Relaxed structures: In0.5Ga0.5As/In0.1875Al0.8125As0.6875Sb0.3125 on InP(001)

Each layer is strained to the substrate's lattice, and an alloy is one quasirandom cell.

A superlattice of the two layers (Al20As42Ga12In16Sb6), relaxed in r2SCAN:
96
Lattice="8.3226 0 0 0 8.3226 0 0 0 35.2408" pbc="T T T"
Ga 0.01 4.179 0.633
Ga 4.154 4.168 0.639
Ga 4.18 8.319 0.583
In 8.305 8.32 0.628
As 2.202 0.015 2.035
As 2.083 4.158 1.983
As 6.241 4.236 2.013
As 6.122 8.244 2.108
Ga 6.198 6.204 3.521
In 2.129 2.11 3.598
In 6.206 2.113 3.579
In 2.121 6.225 3.576
As 8.202 6.247 4.956
As 0.001 2.07 5.103
As 4.282 6.142 5.087
As 4.173 2.189 5.229
Ga 4.208 4.208 6.625
In 8.286 4.204 6.606
In 4.204 8.286 6.63
In 8.274 8.274 6.62
As 2.186 4.271 8.037
As 6.143 4.168 8.156
As 2.075 8.212 8.151
As 6.242 0.005 8.27
In 2.113 2.113 9.564
Ga 6.203 2.116 9.586
Ga 2.118 6.206 9.555
Ga 6.211 6.216 9.569
As 8.321 6.14 10.879
As 8.213 2.189 10.991
As 4.168 6.247 10.989
As 4.265 2.067 11.098
Ga 4.2 4.194 12.389
Ga 8.27 4.206 12.396
Ga 4.202 8.279 12.45
In 8.287 8.287 12.406
As 2.085 4.169 13.666
As 6.218 4.269 13.84
As 2.17 8.321 13.831
As 6.158 8.205 13.961
In 2.114 2.15 15.32
In 2.11 6.178 15.333
In 6.205 2.112 15.371
Ga 6.196 6.196 15.401
As 8.244 6.109 16.804
As 0.019 2.205 16.876
As 4.222 6.205 16.918
As 4.135 2.108 16.985
In 0.066 8.301 18.249
Al 4.163 4.167 18.35
Al 8.312 4.17 18.347
Al 4.084 8.309 18.258
As 2.092 4.174 19.733
As 6.225 4.15 19.752
As 2.178 8.311 19.801
Sb 6.156 0.015 19.854
Al 2.122 2.094 21.148
Al 2.116 6.229 21.149
Al 6.219 6.114 21.237
Al 6.21 2.214 21.29
As 0.045 2.175 22.525
As 0.024 6.15 22.491
As 4.147 6.231 22.603
As 4.121 2.086 22.673
Al 0.095 4.179 23.952
Al 4.063 4.198 23.993
In 8.309 8.308 24.015
Al 4.163 8.276 24.058
As 2.068 4.288 25.394
Sb 6.247 4.173 25.486
As 2.158 8.206 25.496
As 6.158 8.281 25.57
In 2.12 2.125 26.868
Al 2.017 6.205 26.95
Al 6.2 1.982 26.97
Al 6.313 6.306 27.073
Sb 8.271 2.166 28.544
As 0.043 6.145 28.46
Sb 4.12 6.237 28.572
Sb 4.208 2.085 28.67
Al 0.002 4.277 30.118
In 0.114 8.215 30.077
Al 4.17 4.194 30.231
Al 4.03 8.297 30.204
As 2.071 4.186 31.569
As 6.264 4.212 31.573
As 2.137 8.317 31.748
Sb 6.188 8.304 31.689
Al 2.088 2.141 33.033
Al 2.107 6.199 33.042
Al 6.25 2.229 33.063
Al 6.231 6.119 33.126
As 4.173 2.128 34.446
As 0.005 2.2 34.402
As 0.026 6.137 34.393
As 4.149 6.203 34.469
